Relaxed surfaces of Ti3TaO (Pm-3m)

Miller indices refer to the conventional cell with roughly a = 4.2 Å. A slab's termination, or an adsorbate's site, needn't be the most stable one. Unless it was free, the lattice is the bulk crystal's, which may come from another functional.

A (100) slab (4 O, 4 Ta and 12 Ti atoms), relaxed in r2SCAN with the first 10 atoms held:
20
Lattice="4.1597 0 0 0 4.1597 0 0 0 29.459" pbc="T T F"
Ta 0 0 11.61
Ti 2.08 2.08 11.61
Ti 2.08 0 13.69
Ti 0 2.08 13.69
O 2.08 2.08 13.69
Ta 0 0 15.769
Ti 2.08 2.08 15.769
Ti 2.08 0 17.849
Ti 0 2.08 17.849
O 2.08 2.08 17.849
Ti 2.08 2.08 7.512
Ta 0 0 7.559
Ti 2.08 0 9.488
Ti 0 2.08 9.488
O 2.08 2.08 9.572
Ti 2.08 2.08 19.916
Ta 0 0 19.957
Ti 2.08 0 21.876
Ti 0 2.08 21.876
O 2.08 2.08 22.192

A (310) slab (8 O, 8 Ta and 24 Ti atoms), relaxed in r2SCAN with the first 15 atoms held:
40
Lattice="4.1597 0 0 0 13.1542 0 0 0 24.7656" pbc="T T F"
Ti 2.08 1.973 10.739
Ti 2.08 8.55 10.739
Ti 0 0 11.396
O 2.08 0 11.396
Ta 0 6.577 11.396
Ti 2.08 4.604 12.054
Ti 2.08 11.181 12.054
Ta 0 2.631 12.712
Ti 0 9.208 12.712
O 2.08 9.208 12.712
Ti 2.08 0.658 13.369
Ti 2.08 7.235 13.369
Ti 0 5.262 14.027
O 2.08 5.262 14.027
Ta 0 11.839 14.027
O 2.08 11.674 7.441
Ta 0 4.912 7.599
Ti 0 11.936 7.654
Ti 2.08 3.254 8.219
Ti 2.08 9.96 8.391
O 2.08 7.932 8.645
Ta 0 1.418 8.833
Ti 0 7.83 8.837
Ti 2.08 5.924 9.236
Ti 2.08 12.708 9.303
Ti 0 3.992 10.078
O 2.08 3.954 10.146
Ta 0 10.544 10.104
Ti 2.08 3.269 14.59
Ti 2.08 9.779 14.684
Ti 0 1.347 15.345
O 2.08 1.282 15.514
Ta 0 7.813 15.487
Ti 2.08 12.403 15.824
Ti 2.08 5.877 15.959
Ta 0 4.066 16.475
Ti 0 10.493 16.471
O 2.08 10.587 16.79
Ti 2.08 2.501 17.17
Ti 2.08 8.578 17.176

A (111) slab (6 O, 6 Ta and 18 Ti atoms), relaxed in r2SCAN with the first 10 atoms held:
30
Lattice="5.8827 0 0 2.9414 5.0946 0 0 0 28.1089" pbc="T T F"
O 2.941 1.698 12.253
Ti 1.471 0.849 13.454
Ti 4.412 0.849 13.454
Ti 2.941 3.396 13.454
Ta 5.883 3.396 13.454
O 0 0 14.655
Ta 2.941 1.698 15.856
Ti 5.883 1.698 15.856
Ti 4.412 4.245 15.856
Ti 7.353 4.245 15.856
O 0 0 7.624
Ti 5.883 1.682 8.586
Ti 4.398 4.253 8.586
Ti 7.367 4.253 8.586
Ta 2.941 1.698 8.901
O 5.883 3.396 9.79
Ta 0 0 11.012
Ti 4.42 2.552 11.037
Ti 7.346 2.552 11.037
Ti 5.883 5.086 11.037
O 5.883 3.396 17.032
Ta 0 0 18.298
Ti 4.419 2.552 18.257
Ti 7.346 2.552 18.257
Ti 5.883 5.086 18.257
O 2.941 1.698 19.475
Ta 5.883 3.396 20.548
Ti 1.456 0.841 20.592
Ti 4.426 0.841 20.592
Ti 2.941 3.413 20.592
